Relaxed surfaces of Mo2Ga2C (P63/mmc)

Miller indices refer to the conventional cell with roughly a = 3.0 Å, c = 17.9 Å. A slab's termination, or an adsorbate's site, needn't be the most stable one. Unless it was free, the lattice is the bulk crystal's, which may come from another functional.

A (10-12) slab (10 C, 20 Ga and 20 Mo atoms), relaxed in PBEsol:
50
Lattice="3.0218 0 0 0 18.7072 0 0 0 26.9586" pbc="T T F"
Mo 0 15.579 7.479
Ga 0 10.723 7.809
Mo 1.511 8.581 8.202
C 0 7.198 8.331
Ga 0 13.16 8.302
C 1.511 16.619 8.319
Ga 0 1.242 9.04
Ga 0 3.719 8.969
Mo 1.511 5.915 8.979
Mo 0 17.407 9.559
Mo 1.511 14.977 9.808
Ga 1.511 10.074 10.327
Mo 0 7.788 10.495
Ga 1.511 12.482 10.767
C 1.511 6.402 10.956
C 0 15.853 10.961
Ga 1.511 0.388 11.178
Mo 0 5.043 11.502
Ga 1.511 2.819 11.643
Mo 1.511 16.675 12.151
Mo 0 14.202 12.303
Ga 0 9.332 12.734
Mo 1.511 7.07 12.969
Ga 0 11.706 13.298
C 0 5.693 13.479
C 1.511 15.046 13.479
Ga 0 18.386 13.661
Mo 1.511 4.315 13.989
Ga 0 2.053 14.224
Mo 0 15.891 14.656
Mo 1.511 13.417 14.808
Ga 1.511 8.566 15.315
Mo 0 6.342 15.456
Ga 1.511 10.997 15.78
C 1.511 4.983 16.002
C 0 14.239 15.998
Ga 1.511 17.61 16.192
Mo 0 3.597 16.463
Ga 1.511 1.311 16.631
Mo 1.511 15.115 17.15
Mo 0 12.686 17.4
Ga 0 10.143 17.919
Mo 1.511 5.47 17.98
Ga 0 7.667 17.989
C 0 4.188 18.628
C 1.511 13.474 18.64
Ga 0 16.932 18.657
Mo 1.511 2.804 18.757
Ga 0 0.663 19.15
Mo 0 14.513 19.479

A (10-10) slab (8 C, 16 Ga and 16 Mo atoms), relaxed in PBEsol:
40
Lattice="3.0218 0 0 0 17.9601 0 0 0 25.9203" pbc="T T F"
Ga 1.511 12.21 7.43
Ga 1.511 14.73 7.43
Mo 0 10.23 8.399
Mo 0 16.711 8.399
C 1.511 0.058 8.897
C 1.511 8.922 8.897
Mo 0 1.082 9.89
Mo 0 7.898 9.89
Ga 0 12.258 10.027
Ga 0 14.682 10.027
Ga 1.511 3.235 10.598
Ga 1.511 5.745 10.598
Mo 1.511 10.121 10.811
Mo 1.511 16.819 10.811
C 0 0.048 11.647
C 0 8.932 11.647
Mo 1.511 1.182 12.567
Mo 1.511 7.798 12.567
Ga 1.511 12.257 12.603
Ga 1.511 14.683 12.603
Ga 0 3.277 13.317
Ga 0 5.703 13.317
Mo 0 10.162 13.353
Mo 0 16.778 13.353
C 1.511 9.028 14.273
C 1.511 17.912 14.273
Mo 0 1.141 15.11
Mo 0 7.839 15.11
Ga 0 12.215 15.322
Ga 0 14.725 15.322
Ga 1.511 3.278 15.893
Ga 1.511 5.702 15.893
Mo 1.511 10.062 16.031
Mo 1.511 16.878 16.031
C 0 9.038 17.024
C 0 17.902 17.024
Mo 1.511 1.249 17.521
Mo 1.511 7.731 17.521
Ga 0 3.23 18.491
Ga 0 5.75 18.491

A (0001) slab (2 C, 4 Ga and 4 Mo atoms), relaxed in PBEsol:
10
Lattice="3.0218 0 0 -1.5109 2.617 0 0 0 30.0874" pbc="T T F"
Ga 0 1.745 7.249
Mo 1.511 0.872 9.382
C 0 0 10.554
Mo 0 1.745 11.723
Ga 1.511 0.872 13.816
Ga 1.511 0.872 16.271
Mo 0 1.745 18.365
C 0 0 19.534
Mo 1.511 0.872 20.705
Ga 0 1.745 22.838

A (10-13) slab (10 C, 20 Ga and 20 Mo atoms), relaxed in PBEsol with the first 20 atoms held:
50
Lattice="3.0218 0 0 1.5109 19.6011 0 0 0 26.9692" pbc="T T F"
Ga 1.511 17.7 11.463
Mo 1.511 5.455 11.823
Ga 3.022 7.725 11.863
Mo 3.022 12.591 12.086
C 3.022 4.035 12.154
Mo 1.511 15.081 12.222
Ga 3.022 0.346 12.445
Mo 1.511 2.616 12.485
Ga 3.022 9.972 12.845
C 1.511 13.312 13.353
Ga 3.022 16.652 13.861
Mo 3.022 4.407 14.22
Ga 1.511 6.676 14.261
Mo 1.511 11.543 14.484
C 1.511 2.987 14.552
Mo 3.022 14.033 14.62
Ga 3.022 18.899 14.843
Mo 3.022 1.568 14.883
Ga 1.511 8.924 15.243
C 3.022 12.264 15.751
Mo 3.022 14.422 7.536
Ga 3.022 11.911 8.037
C 1.511 15.454 8.42
Ga 3.022 18.71 9.402
Ga 1.511 8.686 9.467
C 1.511 5.109 9.604
Mo 3.022 6.497 9.608
Mo 1.511 13.672 9.737
Mo 3.022 16.133 9.739
Ga 1.511 1.566 9.859
Mo 3.022 3.769 10.116
Ga 1.511 11.034 10.342
C 3.022 14.405 10.973
Ga 1.511 15.554 16.336
Mo 1.511 3.374 16.59
Ga 3.022 5.585 16.762
C 3.022 1.966 16.984
Mo 3.022 10.513 16.964
Mo 1.511 12.955 17.011
Ga 1.511 17.856 17.152
Mo 1.511 0.538 17.262
Ga 3.022 7.975 17.358
C 1.511 11.153 18.284
Ga 3.022 14.57 18.72
Mo 3.022 2.212 18.997
Ga 1.511 4.427 19.094
Mo 3.022 12.073 19.255
Mo 1.511 19.083 19.446
C 1.511 0.859 19.502
Ga 3.022 16.907 19.556

A (20-21) slab (16 C, 32 Ga and 32 Mo atoms), relaxed in PBEsol with the first 36 atoms held:
80
Lattice="3.0218 0 0 1.5109 36.0154 0 0 0 26.8256" pbc="T T F"
Mo 1.511 34.343 11.205
Ga 1.511 11.768 11.31
Ga 3.022 2.748 11.527
Ga 1.511 14.214 11.488
C 3.022 26.489 11.508
Ga 3.022 5.194 11.705
Mo 1.511 18.634 11.81
Mo 3.022 9.614 12.027
C 3.022 35.445 12.16
Mo 1.511 25.26 12.293
Mo 3.022 16.241 12.51
Ga 1.511 29.68 12.615
C 1.511 8.386 12.813
Ga 3.022 20.661 12.832
Ga 1.511 32.127 12.793
Ga 3.022 23.107 13.01
Mo 3.022 0.531 13.115
Mo 3.022 27.527 13.332
C 1.511 17.342 13.465
Mo 3.022 7.157 13.598
Mo 3.022 34.153 13.815
Ga 3.022 11.577 13.92
Ga 1.511 2.558 14.137
Ga 3.022 14.024 14.098
C 1.511 26.298 14.118
Ga 1.511 5.004 14.315
Mo 3.022 18.444 14.42
Mo 1.511 9.424 14.637
C 1.511 35.255 14.77
Mo 3.022 25.07 14.903
Mo 1.511 16.05 15.12
Ga 3.022 29.49 15.225
C 3.022 8.196 15.423
Ga 1.511 20.47 15.442
Ga 3.022 31.936 15.403
Ga 1.511 22.917 15.62
Mo 3.022 16.564 7.524
Ga 1.511 30.03 7.493
Ga 1.511 32.562 7.67
C 1.511 17.771 8.106
Mo 3.022 27.978 8.332
C 1.511 26.646 8.749
Ga 3.022 11.836 8.764
Ga 3.022 14.328 8.846
Mo 3.022 34.472 8.797
Mo 3.022 18.734 9.182
C 1.511 35.732 9.413
Mo 1.511 9.818 9.615
Mo 3.022 25.557 9.673
Mo 1.511 16.422 9.906
C 3.022 8.489 10.061
Ga 1.511 20.827 10.08
Ga 3.022 29.889 10.073
Ga 1.511 23.344 10.23
Ga 3.022 32.302 10.222
Mo 1.511 0.643 10.501
Mo 1.511 27.714 10.749
C 3.022 17.541 10.835
Mo 1.511 7.416 11.004
Mo 1.511 0.326 15.704
Mo 1.511 27.252 15.939
Mo 1.511 6.963 16.179
C 3.022 17.079 16.175
Ga 1.511 13.733 16.341
Mo 1.511 34.032 16.423
Ga 3.022 2.368 16.7
Ga 3.022 4.783 16.845
Ga 1.511 11.265 16.764
Mo 1.511 18.307 16.827
C 3.022 26.182 16.883
Mo 3.022 9.098 17.276
Mo 1.511 24.85 17.322
C 3.022 34.96 17.508
Ga 3.022 20.229 17.956
Mo 3.022 0.202 18.124
Ga 3.022 22.774 18.146
C 1.511 7.998 18.185
Mo 3.022 6.67 18.603
Ga 1.511 2.1 19.26
Ga 1.511 4.626 19.439

A (10-11) slab (8 C, 16 Ga and 16 Mo atoms), relaxed in PBEsol with the first 18 atoms held:
40
Lattice="3.0218 0 0 1.5109 18.1498 0 0 0 25.9313" pbc="T T F"
Ga 3.022 4.65 10.872
C 3.022 17.018 10.911
Ga 1.511 11.235 10.95
Ga 1.511 13.662 11.304
Mo 3.022 9.036 11.511
Mo 1.511 18.048 11.943
C 1.511 7.754 12.206
Mo 3.022 15.61 12.469
Mo 3.022 6.473 12.901
Ga 1.511 1.846 13.108
Ga 1.511 4.273 13.462
Ga 3.022 10.858 13.54
C 1.511 16.64 13.501
Ga 3.022 13.285 13.894
Mo 1.511 8.659 14.101
Mo 3.022 17.671 14.533
C 3.022 7.377 14.796
Mo 1.511 15.233 15.059
Mo 3.022 16.288 7.521
C 1.511 17.447 8.195
Ga 3.022 11.487 8.416
Ga 3.022 13.966 8.677
Mo 1.511 9.413 9.119
Mo 1.511 0.18 9.339
C 3.022 8.055 9.467
Mo 1.511 15.976 9.892
Mo 1.511 6.92 10.332
Ga 3.022 2.193 10.381
Mo 1.511 6.095 15.461
Ga 3.022 1.486 15.653
Ga 3.022 3.882 15.969
Ga 1.511 12.836 16.112
C 3.022 16.184 16.182
Ga 1.511 10.346 16.352
Mo 3.022 8.149 16.708
Mo 1.511 17.369 16.908
C 1.511 6.988 17.535
Mo 3.022 5.635 17.861
Ga 1.511 1.03 18.171
Ga 1.511 3.532 18.536

A (20-23) slab (16 C, 32 Ga and 32 Mo atoms), relaxed in PBEsol with the first 33 atoms held:
80
Lattice="3.0218 0 0 1.5109 36.7682 0 0 0 26.2766" pbc="T T F"
Ga 1.511 13.054 11.104
Mo 3.022 33.578 11.125
Ga 1.511 22.199 11.317
C 1.511 7.097 11.587
Ga 3.022 28.762 11.858
Mo 1.511 17.383 12.05
Ga 1.511 1.139 12.071
Mo 3.022 5.769 12.19
C 1.511 34.533 12.227
Mo 1.511 26.529 12.263
Mo 3.022 14.915 12.403
Ga 3.022 31.158 12.382
Ga 1.511 3.536 12.595
C 3.022 25.201 12.866
Ga 3.022 10.099 13.137
Ga 3.022 19.244 13.35
Mo 3.022 35.488 13.328
Mo 1.511 7.865 13.541
C 1.511 15.87 13.505
Mo 1.511 23.874 13.469
Ga 3.022 12.495 13.66
Mo 1.511 33.019 13.682
Ga 3.022 21.64 13.873
C 3.022 6.538 14.144
Ga 1.511 28.203 14.415
Ga 3.022 0.581 14.628
Mo 3.022 16.824 14.607
Mo 1.511 5.21 14.747
Mo 3.022 25.97 14.82
C 3.022 33.974 14.783
Ga 1.511 30.6 14.939
Mo 1.511 14.356 14.96
Ga 3.022 2.977 15.152
Mo 3.022 15.956 7.508
Ga 3.022 11.129 8.103
C 1.511 17.063 8.262
Ga 3.022 13.569 8.5
Mo 1.511 9.027 8.654
Mo 1.511 34.016 8.775
C 3.022 7.653 8.886
Ga 1.511 29.19 9.353
Mo 3.022 17.862 9.465
C 3.022 35.116 9.538
Mo 1.511 6.438 9.633
Ga 3.022 4.227 9.834
Ga 1.511 31.649 9.79
Ga 3.022 1.727 9.881
Mo 1.511 15.473 9.855
Mo 3.022 27.073 9.906
C 1.511 25.692 10.157
Ga 1.511 10.673 10.658
Ga 1.511 19.786 10.657
Mo 1.511 36.014 10.706
C 3.022 16.443 10.932
Mo 3.022 24.498 10.939
Mo 3.022 8.414 11.002
C 1.511 24.663 15.444
Ga 1.511 11.895 15.839
Ga 1.511 9.4 15.896
Ga 1.511 18.709 15.861
Mo 1.511 34.908 15.875
Mo 3.022 23.327 16
Mo 3.022 7.195 16.099
C 3.022 15.225 16.146
Ga 1.511 21.08 16.345
Mo 3.022 32.481 16.298
C 1.511 5.988 16.859
Mo 1.511 16.358 16.954
Mo 3.022 4.62 17.118
Ga 3.022 30.004 17.131
Ga 1.511 0.063 17.216
Ga 3.022 27.505 17.186
Mo 1.511 25.288 17.399
C 1.511 33.375 17.469
Ga 1.511 2.511 17.664
C 3.022 24.07 18.137
Mo 3.022 34.472 18.234
Ga 3.022 18.077 18.338
Mo 1.511 22.695 18.358
Ga 3.022 20.547 18.879
